Relaxed structures: amorphous SiO2/HfO2 with an oxide layer of 75% Nd and 25% Ti

Each slab has the added oxide between SiO2 below and HfO2 above. Learned potentials melted, quenched and relaxed it. DFT then relaxed only its middle, for up to 12 steps.

A slab (Hf24Nd6O109Si24Ti2), relaxed in r2SCAN:
165
Lattice="10.5 0 0 0 10.5 0 0 0 29" pbc="T T F"
O 9.739 0.756 5.04
O 1.187 9.284 5.17
O 9.006 8.667 5.368
O 8.738 3.546 5.467
O 8.251 6.157 5.451
Si 10.173 9.781 5.626
O 2.245 6.961 5.827
O 3.973 8.956 5.769
O 6.047 0.08 5.885
Si 9.345 2.083 5.95
O 5.645 2.652 5.976
O 3.972 4.904 5.976
O 6.487 8.022 6.038
Si 2.411 8.58 6.041
Si 8.047 7.609 6.165
Si 8.325 4.835 6.388
Si 5.438 9.182 6.444
O 3.032 2.526 6.494
O 0.265 2.458 6.617
Si 4.377 3.445 6.608
Si 6.451 1.424 6.688
O 8.058 1.578 6.811
Si 2.793 5.747 6.755
Si 1.647 2.975 7.249
O 1.712 4.614 7.227
O 6.914 4.845 7.235
O 10.213 9.863 7.247
O 9.506 5.06 7.501
O 2.159 9.079 7.577
O 8.411 7.379 7.774
O 3.34 6.514 8.067
O 5.422 9.258 8.087
O 5.941 1.275 8.221
O 4.755 3.789 8.168
O 0.404 7.352 8.17
Si 0.667 8.96 8.191
Si 9.608 6.411 8.399
Si 6.05 4.673 8.616
O 1.731 2.239 8.678
Si 5.728 10.451 9.166
O 5.517 5.995 9.375
O 7.19 3.942 9.59
Si 3.951 6.457 9.558
O 0.106 9.447 9.576
O 9.882 3.041 9.66
O 9.355 6.261 9.966
Si 0.855 2.407 10.055
O 7.058 10.362 10.104
O 3.707 7.855 10.306
O 4.536 10.341 10.272
Si 8.456 3.358 10.437
O 3.219 5.31 10.432
O 0.638 1.047 10.882
Si 0.049 10.058 11.034
O 1.729 3.293 11.085
O 8.001 2.022 11.184
Si 4.414 9.003 11.238
Si 7.688 0.471 11.472
Si 9.716 5.781 11.454
O 8.914 4.383 11.621
Si 2.238 4.742 11.559
O 0.836 5.617 11.642
O 9.062 10.105 11.694
O 5.781 8.426 11.782
O 0.957 8.977 11.803
O 3.462 9.408 12.516
O 9.39 6.735 12.685
O 6.904 0.488 12.906
Si 1.928 9.361 13.036
O 2.772 4.91 13.069
Nd 7.238 7.534 13.207
O 1.271 0.136 13.737
O 6.878 5.438 13.735
O 4.793 2.379 14.074
Nd 0.79 5.895 14.143
O 1.805 8.094 14.105
Ti 6.294 1.613 14.322
O 7.433 3.034 14.85
O 1.035 3.703 14.848
O 8.547 8.601 14.85
Nd 3.399 3.871 15.137
Si 7.153 4.679 15.102
O 5.938 8.377 15.131
Nd 0.132 9.573 15.369
Nd 3.663 8.164 15.731
O 6.046 0.5 15.796
Nd 9.767 2.883 15.828
O 8.655 5.075 15.781
O 2.388 6.002 15.834
Ti 7.247 9.455 15.769
O 8.941 0.513 16.006
O 5.76 4.902 15.977
O 2.238 9.891 16.244
O 0.362 1.583 17.611
O 3.621 4.211 17.599
O 0.217 4.256 17.636
O 0.249 6.809 17.597
O 7.351 9.436 17.635
O 3.791 1.496 17.669
O 3.949 6.785 17.693
O 7.293 6.763 17.718
O 4.18 9.392 17.734
O 0.168 9.554 17.8
O 7.325 1.48 17.93
O 7.394 4.231 17.902
Hf 2.051 5.686 17.884
Hf 2.089 0.33 17.989
Hf 5.543 0.458 18.05
Hf 5.653 5.541 17.98
Hf 9.02 5.614 18.007
Hf 9.077 0.424 18.125
Hf 3.749 2.984 19.239
Hf 0.367 3.032 19.288
O 2.089 7.135 19.341
Hf 0.298 8.175 19.25
Hf 3.924 8.174 19.302
Hf 7.313 8.169 19.302
Hf 7.311 2.926 19.355
O 2.053 1.881 19.506
O 5.478 1.877 19.523
O 9.164 1.901 19.532
O 9.072 7.094 19.488
O 5.613 7.065 19.563
O 2.134 9.631 19.639
O 2.031 4.444 19.665
O 5.489 4.383 19.666
O 9.143 4.441 19.735
O 8.988 9.629 19.734
O 5.683 9.671 19.721
O 0.309 3.268 21.39
O 3.834 3.269 21.392
O 7.322 3.266 21.395
O 0.324 8.519 21.388
O 3.844 8.52 21.385
O 7.334 8.518 21.39
O 0.325 0.546 21.581
O 3.83 0.548 21.579
O 7.328 0.548 21.588
O 0.327 5.794 21.588
O 3.832 5.795 21.589
O 7.328 5.797 21.594
Hf 2.077 4.688 21.872
Hf 5.58 4.682 21.881
Hf 9.074 4.682 21.879
Hf 2.079 9.937 21.865
Hf 5.58 9.933 21.869
Hf 9.076 9.932 21.871
Hf 0.321 2.02 22.973
Hf 3.826 2.018 22.974
Hf 7.324 2.019 22.981
Hf 0.33 7.271 22.974
Hf 3.835 7.273 22.973
Hf 7.333 7.273 22.98
O 2.069 3.318 23.34
O 2.085 8.571 23.337
O 5.585 8.57 23.349
O 2.075 0.878 23.391
O 5.572 0.873 23.396
O 9.077 0.873 23.398
O 5.574 3.316 23.358
O 9.068 3.316 23.356
O 2.081 6.131 23.397
O 5.58 6.128 23.405
O 9.083 6.126 23.402
O 9.081 8.569 23.351

A slab (Hf24Nd6O109Si24Ti2), relaxed in r2SCAN:
165
Lattice="10.5 0 0 0 10.5 0 0 0 29" pbc="T T F"
O 0.157 7.94 5.144
O 8.508 2.124 5.176
O 2.84 7.321 5.226
O 8 7.351 5.187
O 0.565 1.267 5.33
O 2.162 9.77 5.34
O 5.884 2.443 5.416
O 5.411 6.386 5.391
O 3.276 1.653 5.547
O 7.429 4.682 5.544
O 9.048 9.944 5.542
Si 1.643 8.293 5.723
Si 9.534 1 5.809
Si 7.337 3.072 5.849
Si 9.2 8.319 5.793
Si 6.974 6.236 5.862
Si 1.981 0.748 5.956
Si 3.934 6.487 6.085
O 3.195 5.057 6.31
Si 4.66 1.943 6.365
O 4.979 0.571 7.181
O 1.437 8.235 7.32
O 9.583 1.3 7.412
O 9.196 7.953 7.396
O 7.467 2.858 7.458
O 4.41 3.12 7.455
O 7.012 6.582 7.464
O 4.149 7.168 7.527
O 1.915 0.639 7.601
Si 3.121 4.091 7.598
O 1.792 3.168 7.73
O 7.395 0.229 8.028
Si 8.22 1.629 8.216
Si 5.835 0.018 8.434
Si 8.152 7.243 8.424
Si 1.863 1.843 8.693
O 8.993 5.925 8.94
Si 1.722 8.8 8.931
O 5.286 9.023 8.904
O 3.311 4.894 8.963
Si 4.484 7.599 9.021
O 3.232 2.1 9.436
O 5.659 1.132 9.625
O 2.804 7.534 9.628
O 2.813 9.941 9.624
O 0.665 1.643 9.706
O 7.677 8.032 9.736
O 8.3 1.948 9.767
O 5.158 6.385 9.886
O 0.471 8.821 9.871
Si 4.546 2.045 10.308
Si 4.212 5.09 10.268
O 0.779 5.832 10.269
Si 9.669 5.541 10.353
O 4.841 3.631 10.741
O 9.506 3.993 10.714
Si 1.965 6.65 10.966
Si 8.693 2.658 11.171
Si 3.115 10.268 11.247
Si 0.807 1.723 11.331
O 3.193 5.643 11.415
Si 7.995 7.793 11.362
O 8.9 6.421 11.472
O 4.02 1.163 11.573
O 1.574 0.262 11.713
O 1.644 2.957 11.795
O 9.799 1.656 11.891
O 8.99 8.977 11.864
O 1.427 7.607 12.113
Ti 0.286 9.111 12.075
O 3.794 9.133 12.08
O 7.529 2.956 12.196
O 6.683 7.727 12.244
Nd 3.335 3.179 13.193
O 0.346 9.676 13.705
Nd 5.316 8.608 13.8
O 5.128 4.481 14.061
Nd 7.326 4 14.195
O 2.452 4.812 14.342
O 5.569 0.34 14.611
O 3.008 1.478 14.685
O 8.582 5.767 14.695
Ti 3.908 5.402 15.147
O 4.225 7.202 15.209
Si 4.217 0.706 15.457
O 7.36 8.59 15.487
Hf 8.89 7.374 15.653
Nd 1.328 10.36 15.719
O 3.528 9.751 15.761
O 7.367 2.622 16.019
O 0.093 8.322 16.067
Nd 7.172 0.286 16.386
O 4.703 1.522 16.771
O 3.906 4.687 16.758
Nd 3.814 7.934 17.48
O 1.82 1.568 17.619
O 8.87 6.881 17.648
O 9.217 1.55 17.759
O 5.827 6.711 17.788
O 1.806 6.808 17.781
O 1.775 9.453 17.848
O 5.761 9.475 17.824
Hf 3.665 3.031 17.936
O 9.19 4.17 17.881
O 8.775 9.43 17.87
Hf 7.506 3.022 17.989
O 1.847 4.052 18.038
O 5.646 3.732 18.185
Hf 0.286 8.042 18.151
Hf 0.277 2.821 18.361
Hf 7.219 8.018 18.395
O 7.04 1.232 18.871
O 3.809 1.407 19.347
Hf 9.032 0.215 19.401
Hf 2.048 0.257 19.368
Hf 5.487 5.415 19.383
Hf 2.042 5.545 19.398
Hf 5.363 0.127 19.479
Hf 9.027 5.471 19.476
O 3.808 6.555 19.465
O 0.178 6.636 19.656
O 0.304 1.371 19.763
O 3.716 4.085 19.82
O 7.316 6.621 19.817
O 0.15 9.354 19.817
O 3.725 9.407 19.828
O 7.442 4.058 19.876
O 0.189 4.093 19.957
O 7.238 9.397 19.956
O 2.004 0.008 21.546
O 5.501 0.015 21.542
O 8.998 0.011 21.543
O 2.003 5.26 21.547
O 5.5 5.266 21.544
O 9.001 5.261 21.542
O 2.001 2.731 21.738
O 5.5 2.739 21.736
O 9.002 2.734 21.738
O 2.001 7.981 21.74
O 5.501 7.989 21.743
O 9.001 7.983 21.733
Hf 0.252 3.848 22.028
Hf 3.75 3.851 22.028
Hf 7.251 3.852 22.025
Hf 0.251 9.097 22.025
Hf 3.749 9.1 22.03
Hf 7.251 9.102 22.026
Hf 2 1.262 23.13
Hf 5.5 1.265 23.127
Hf 8.999 1.263 23.128
Hf 2 6.511 23.131
Hf 5.5 6.515 23.131
Hf 9 6.514 23.125
O 0.25 5.218 23.499
O 3.752 5.219 23.503
O 7.251 5.22 23.499
O 0.249 10.467 23.497
O 3.752 10.469 23.503
O 7.251 10.47 23.501
O 0.25 2.409 23.557
O 3.75 2.411 23.554
O 7.249 2.412 23.552
O 0.248 7.66 23.554
O 3.748 7.661 23.558
O 7.254 7.662 23.553

A slab (Hf24Nd6O109Si24Ti2), relaxed in r2SCAN:
165
Lattice="10.5 0 0 0 10.5 0 0 0 30" pbc="T T F"
O 2.934 7.616 5.386
O 2.021 5.082 5.539
O 2.283 10.496 5.754
O 10.009 3.853 5.904
O 4.697 5.555 5.944
Si 3.159 6.142 6.069
O 1.854 2.555 6.159
O 7.084 4.106 6.16
Si 1.091 3.98 6.338
Si 2.674 8.983 6.267
O 6.705 0.15 6.518
Si 2.622 1.268 6.737
O 4.266 1.364 6.725
O 9.384 10.019 6.714
Si 8.585 3.684 6.751
Si 6.032 5.204 6.834
O 4.204 9.258 6.845
Si 5.177 0.056 7.124
O 8.49 2.088 7.095
O 6.965 6.523 7.087
O 1.292 8.655 7.099
Si 8.154 0.487 7.245
O 9.471 7.399 7.317
Si 10.236 8.835 7.51
O 2.877 6.383 7.657
O 1.141 4.42 7.904
O 8.774 4.814 7.931
Si 8.352 6.4 7.95
O 2.164 1.002 8.297
O 5.543 4.683 8.307
Si 2.068 5.465 8.72
O 5.476 10.496 8.687
O 8.065 0.122 8.823
O 10.206 9.215 9.091
O 3.241 4.69 9.55
O 8.349 6.848 9.509
Si 4.829 4.894 9.742
Si 6.717 10.266 9.657
O 6.61 8.676 9.846
Si 2.325 0.631 9.928
O 1.131 6.096 9.887
O 5.222 6.398 10.202
O 3.716 0.022 10.509
Si 10.252 9.93 10.511
O 1.365 9.978 10.534
O 1.89 1.975 10.746
O 9.917 1.025 10.865
O 5.323 3.912 10.906
Si 5.946 7.642 10.908
O 6.727 0.615 11.018
O 0.112 3.814 10.982
Si 8.698 7.326 11.027
Si 0.574 5.384 11.269
O 9.352 8.825 11.338
Si 0.413 2.264 11.364
O 9.674 6.183 11.604
O 7.254 7.29 11.792
O 4.794 8.338 11.78
Si 3.887 9.691 11.93
Si 5.537 3.92 12.524
Si 6.307 0.814 12.56
O 1.456 5.608 12.598
O 2.535 9.207 12.617
O 4.831 0.18 12.828
O 6.762 4.949 12.821
O 6.15 2.42 12.896
O 0.356 2.259 12.989
O 4.204 4.18 13.446
O 7.393 0.351 13.624
O 8.506 6.958 13.989
Si 7.299 5.867 14.075
O 2.477 0.969 14.161
Si 0.862 1.29 14.217
O 0.232 10.278 14.235
Nd 3.534 6.231 14.342
Nd 10.404 5.684 14.446
Hf 2.199 9.371 14.634
O 5.989 6.557 14.735
O 4.012 8.518 14.81
O 8.004 4.688 15.041
O 1.353 7.561 15.023
Nd 8.568 9.371 14.965
Nd 7.4 2.288 15.183
O 1.981 4.665 15.423
Nd 3.389 2.73 15.48
O 0.778 2.031 15.67
O 8.953 0.903 15.975
O 5.483 3.317 15.952
Hf 5.421 8.365 16.209
O 6.252 10.303 16.224
O 10.386 6.112 16.573
O 4.344 6.492 16.657
O 1.84 9.748 16.675
O 7.309 7.67 16.753
Nd 6.317 5.178 16.971
O 9.812 9.144 16.973
Hf 0.069 0.633 17.093
Ti 1.284 4.653 17.214
Hf 0.788 7.787 17.256
O 2.741 3.45 17.601
O 4.217 1.184 17.695
O 7.376 2.32 17.712
O 4.386 8.841 17.829
O 10.344 3.819 17.862
O 1.992 6.126 18.014
Hf 6.235 0.722 18.084
O 1.636 1.074 18.479
Hf 3.785 6.92 18.644
O 9.712 1.364 18.739
Hf 7.966 7.929 18.684
Hf 3.142 10.222 18.745
O 4.758 4.73 18.883
O 7.654 4.953 18.936
O 5.886 7.004 18.949
O 2.088 8.416 18.915
Ti 3.955 3.013 18.963
Hf 8.811 3.195 19.035
O 7.228 9.695 18.977
O 10.017 7.844 19.129
O 5.435 1.941 19.645
Hf 0.796 1.611 20.262
O 2.811 2.879 20.313
Hf 6.223 5.497 20.327
O 4.603 9.836 20.39
Hf 0.718 8.765 20.511
O 3.598 6.583 20.575
O 7.594 7.386 20.632
O 2.135 10.37 20.594
O 7.792 2.655 20.737
O 10.176 3.214 20.655
O 10.097 10.375 20.807
Hf 6.083 8.712 21.424
O 5.214 3.923 21.495
Hf 6.116 1.95 21.556
O 6.971 0.101 21.776
O 7.612 5.071 21.846
O 5.587 6.563 22.088
O 2.06 8.371 22.087
O 1.695 1.727 22.212
O 1.914 4.987 22.227
O 10.071 8.346 22.21
Hf 3.272 10.235 22.349
O 4.32 1.553 22.502
Hf 3.214 3.348 22.526
Hf 8.91 3.415 22.467
O 9.957 5.205 22.465
Hf 3.503 6.772 22.535
Hf 8.877 10.092 22.501
O 9.566 1.511 22.706
O 4.498 8.695 22.773
Hf 8.573 6.714 22.872
O 7.57 8.508 22.87
O 7.001 2.927 23.246
Hf 6.128 4.791 23.325
O 4.133 4.938 23.587
Hf 0.878 8.444 23.8
Hf 0.703 1.56 23.906
Hf 0.817 5.098 23.925
O 2.091 10.276 24.012
O 2.083 3.202 24.235
O 10.107 3.385 24.247
O 2.172 6.823 24.166
O 10.086 10.095 24.194
O 7.403 5.918 24.277
O 10.145 6.855 24.35

A slab (Hf24Nd6O109Si24Ti2), relaxed in r2SCAN:
165
Lattice="10.5 0 0 0 10.5 0 0 0 29" pbc="T T F"
O 0.076 7.246 5.015
O 2.615 6.814 5.191
O 7.717 6.801 5.544
O 3.907 4.44 5.596
O 5.443 2.107 5.682
O 6.523 4.466 5.733
O 1.752 9.341 5.657
O 3.986 0.092 5.841
O 5.176 6.732 5.833
Si 1.427 7.761 5.767
Si 9.23 7.217 5.944
Si 3.738 6.014 6.024
O 6.92 10.473 6.027
O 9.103 8.836 6.13
Si 5.208 3.607 6.159
Si 6.545 5.991 6.3
Si 5.449 0.635 6.361
Si 2.524 10.424 6.589
O 1.488 1.186 6.815
Si 8.323 10.082 6.798
O 9.348 0.839 7
O 10.342 3.313 7.029
O 9.539 5.99 6.988
O 1.266 7.563 7.383
Si 0.108 1.765 7.509
O 3.376 6.123 7.609
O 5.057 3.62 7.775
Si 10.142 4.735 7.809
O 5.37 0.556 7.98
O 6.45 5.825 7.951
O 2.964 9.984 8.108
O 7.96 9.428 8.224
O 1.083 5.178 8.42
Si 2.001 6.512 8.38
Si 5.653 4.68 8.838
Si 4.172 0.146 8.986
O 9.108 4.423 9.047
O 0.396 1.763 9.099
Si 6.913 9.273 9.565
O 5.261 9.437 9.599
O 4.541 5.412 9.762
O 2.204 7.195 9.816
O 6.462 3.765 9.901
O 3.717 1.227 10.05
O 7.333 7.754 10.078
Si 9.308 4.519 10.646
Si 0.319 1.98 10.703
O 7.391 10.262 10.808
O 0.083 3.571 11.023
O 9.464 6.138 10.975
O 2.706 9.536 11.015
O 9.587 1.083 11.19
Si 8.468 7.502 11.221
Si 2.617 7.913 11.238
O 9.485 8.818 11.195
Si 4.443 5.791 11.33
Si 2.974 0.581 11.361
O 1.623 1.444 11.503
Si 6.56 3.926 11.514
O 4.162 7.374 11.546
Si 8.802 10.256 11.649
O 8.168 3.991 11.694
O 3.236 4.952 11.989
O 5.87 5.323 11.97
O 5.833 2.721 12.329
O 1.632 7.567 12.412
O 4.054 0.687 12.572
O 7.935 7.338 12.699
Si 4.674 2.056 13.272
Nd 10.452 6.411 13.325
O 8.678 10.333 13.264
O 3.254 2.841 13.487
Si 2.937 4.473 13.533
O 1.394 4.627 13.897
Nd 6.171 8.492 13.985
O 4.058 5.028 14.524
O 0.36 1.727 14.705
O 5.17 1.736 14.739
O 4.1 7.864 14.763
O 9.884 8.077 14.778
Hf 10.121 10.083 14.79
O 9.537 4.907 14.912
O 1.579 9.798 15.178
Ti 0.058 3.431 15.43
O 6.599 6.868 15.356
Nd 2.68 1.48 15.689
O 6.31 9.943 15.748
Nd 7.29 1.717 15.839
Hf 4.829 6.082 16.037
Hf 2.744 8.344 16.092
O 8.97 0.03 16.283
Nd 8.746 6.589 16.316
O 2.447 6.35 16.379
O 1.593 3.549 16.558
O 9.401 2.87 16.694
O 6.056 4.53 16.667
O 3.571 10.092 16.754
O 4.653 7.806 17.332
Hf 5.561 9.842 17.592
Ti 2.084 5.028 17.728
O 9.887 8.128 17.686
O 6.49 1.259 17.78
O 3.45 1.658 17.941
O 0.624 0.524 18.063
O 4.044 5.481 18.115
O 0.374 5.563 18.105
O 7.411 6.544 18.125
O 2.007 8.393 18.318
Hf 9.348 10.027 18.3
O 7.274 9.294 18.513
Hf 6.292 4.934 18.568
Hf 2.526 10.385 18.625
Nd 10.36 2.906 18.896
O 7.926 3.732 18.918
O 2.12 3.767 19.198
Hf 3.857 7.358 19.329
O 4.247 9.351 19.267
Hf 0.295 7.287 19.405
Hf 7.016 2.063 19.625
O 8.881 1.143 19.683
Hf 3.676 2.58 19.704
O 5.443 3.54 19.723
Hf 7.67 7.703 19.715
O 2.123 6.475 20.011
O 5.683 6.554 20.003
O 9.42 8.866 19.963
O 9.127 6.31 20.109
O 2.267 1.061 20.172
O 5.39 1.062 20.166
O 0.324 2.29 21.746
O 3.814 2.29 21.745
O 7.32 2.286 21.743
O 0.327 7.538 21.727
O 3.81 7.538 21.728
O 7.32 7.532 21.725
O 0.322 5.008 21.939
O 3.822 5.009 21.939
O 7.322 5.003 21.929
O 0.325 10.262 21.929
O 3.82 10.263 21.929
O 7.322 10.258 21.922
Hf 2.072 0.881 22.226
Hf 5.572 0.876 22.221
Hf 9.073 0.875 22.222
Hf 2.072 6.126 22.217
Hf 5.573 6.12 22.212
Hf 9.072 6.119 22.212
Hf 0.322 3.539 23.333
Hf 3.822 3.539 23.332
Hf 7.322 3.537 23.329
Hf 0.324 8.786 23.313
Hf 3.82 8.787 23.314
Hf 7.322 8.784 23.308
O 2.071 2.243 23.708
O 5.572 2.24 23.699
O 9.072 2.238 23.701
O 2.071 7.493 23.692
O 5.57 7.491 23.679
O 9.073 7.488 23.68
O 2.072 9.936 23.745
O 5.574 9.931 23.74
O 9.071 9.929 23.738
O 2.072 4.688 23.752
O 5.575 4.685 23.751
O 9.068 4.684 23.75

A slab (Hf24Nd6O109Si24Ti2), relaxed in r2SCAN:
165
Lattice="10.5 0 0 0 10.5 0 0 0 29" pbc="T T F"
O 3.533 9.895 5.135
O 1.272 0.677 5.224
O 3.287 2.171 5.191
O 3.229 7.18 5.484
O 9.991 2.781 5.578
Si 2.821 0.724 5.738
O 2.45 4.68 5.701
O 9.232 0.253 5.927
O 5.011 3.895 5.878
Si 0.002 1.269 5.985
O 7.404 2.807 6.034
Si 3.462 3.5 6.098
Si 3.416 8.642 6.165
Si 2.376 6.126 6.396
Si 8.826 3.444 6.505
O 8.62 5.064 6.604
O 0.836 6.633 6.558
Si 6.089 3.212 6.882
O 1.993 8.897 6.961
O 4.726 8.61 7.098
O 7.237 9.408 7.052
Si 8.752 9.887 7.226
O 3.221 0.674 7.344
O 6.768 6.92 7.298
O 9.786 8.64 7.399
O 0.48 1.343 7.544
Si 0.744 7.982 7.488
O 5.498 1.942 7.704
O 3.233 3.182 7.697
Si 7.53 5.58 7.72
Si 6.188 8.374 7.716
O 6.457 4.384 7.933
O 3.021 6.167 7.911
O 9.069 2.975 8.047
Si 3.953 1.817 8.246
O 8.807 0.345 8.546
Si 9.789 1.639 8.605
O 1.118 7.614 9.024
O 8.209 5.863 9.162
Si 2.565 6.922 9.317
O 6.19 8.392 9.318
O 3.268 1.578 9.69
O 3.621 8.057 9.788
O 0.243 1.784 9.912
O 10.473 4.981 10.062
Si 1.814 1.843 10.498
Si 8.95 5.363 10.499
Si 5.045 8.436 10.456
O 2.361 5.977 10.629
O 1.993 3.415 10.904
Si 1.247 4.818 11.045
O 5.167 9.945 10.992
O 6.499 1.932 11.055
O 8.344 3.939 11.116
O 5.9 4.623 11.577
O 5.358 7.295 11.575
Si 6.939 3.348 11.745
O 8.871 6.415 11.721
O 1.826 0.889 11.753
Si 5.93 0.583 11.884
Si 5.589 5.951 12.464
O 0.797 5.118 12.557
O 7.117 10.427 12.781
O 4.855 1.202 12.897
Nd 8.418 8.439 12.977
O 7.257 3.161 13.329
O 4.222 5.613 13.328
O 6.815 6.347 13.479
Nd 1.867 6.94 13.528
O 0.078 8.451 13.58
O 2.993 9.113 13.738
Nd 2.647 1.132 13.764
Nd 9.022 4.805 13.756
O 4.235 3.102 14.598
Nd 6.12 1.615 14.776
Si 4.106 4.691 14.769
O 10.451 3.328 15.048
O 0.164 6.164 15.041
O 0.51 0.711 15.131
Si 3.85 9.167 15.125
O 2.576 5.076 15.207
O 5.195 8.279 15.15
O 8.218 8.198 15.252
O 4.169 0.258 15.375
Hf 6.59 6.885 15.527
O 8.444 1.518 15.755
Si 10.067 1.884 15.757
O 7.971 5.308 15.783
O 5.165 5.372 15.759
Nd 0.154 8.891 15.803
Ti 0.841 4.923 16.131
O 2.727 8.513 16.184
O 10.232 1.973 17.401
O 1.525 6.151 17.41
O 1.952 3.318 17.522
O 10.104 4.439 17.459
O 6.857 7.004 17.573
O 9.58 9.976 17.671
O 7.027 10.221 17.698
O 4.445 3.224 17.832
O 7.459 3.229 17.817
Hf 8.229 5.172 17.784
O 9.468 6.995 17.78
O 1.817 10.349 17.78
O 4.223 10.239 17.896
Hf 8.266 1.357 17.96
O 3.993 6.888 17.965
Hf 3.134 4.968 18.121
Ti 3.06 8.713 18.111
Hf 3.025 1.544 18.156
Hf 8.186 8.543 18.232
Hf 0.371 3.276 19.096
O 1.52 8.351 19.148
Hf 0.382 6.579 19.221
Hf 5.846 3.299 19.281
O 6.771 5.157 19.29
Hf 5.538 6.83 19.29
Hf 0.403 10.301 19.252
Hf 5.653 10.285 19.314
O 6.798 1.49 19.482
O 1.576 1.623 19.528
O 1.636 4.914 19.546
O 6.755 8.513 19.638
O 4.278 1.507 19.744
O 9.498 1.467 19.675
O 4.335 5.018 19.748
O 9.496 5.006 19.723
O 4.222 8.586 19.741
O 9.526 8.59 19.789
O 0.184 3.269 21.402
O 5.432 3.274 21.386
O 0.184 6.771 21.403
O 5.433 6.776 21.382
O 0.182 10.267 21.4
O 5.431 10.277 21.385
O 2.906 3.274 21.584
O 8.158 3.277 21.591
O 2.903 6.774 21.579
O 8.16 6.779 21.591
O 2.904 10.271 21.581
O 8.156 10.28 21.592
Hf 4.023 1.523 21.867
Hf 9.274 1.527 21.886
Hf 4.022 5.026 21.866
Hf 9.275 5.027 21.887
Hf 4.022 8.524 21.864
Hf 9.274 8.529 21.885
Hf 1.443 3.27 22.981
Hf 6.684 3.278 22.974
Hf 1.442 6.771 22.981
Hf 6.684 6.778 22.971
Hf 1.442 10.269 22.979
Hf 6.683 10.279 22.974
O 5.393 1.53 23.342
O 5.391 5.031 23.341
O 5.391 8.528 23.338
O 0.151 1.52 23.355
O 2.593 1.52 23.399
O 7.834 1.53 23.409
O 0.147 5.019 23.36
O 2.59 5.025 23.399
O 7.831 5.029 23.404
O 0.147 8.527 23.358
O 2.591 8.518 23.399
O 7.831 8.53 23.405
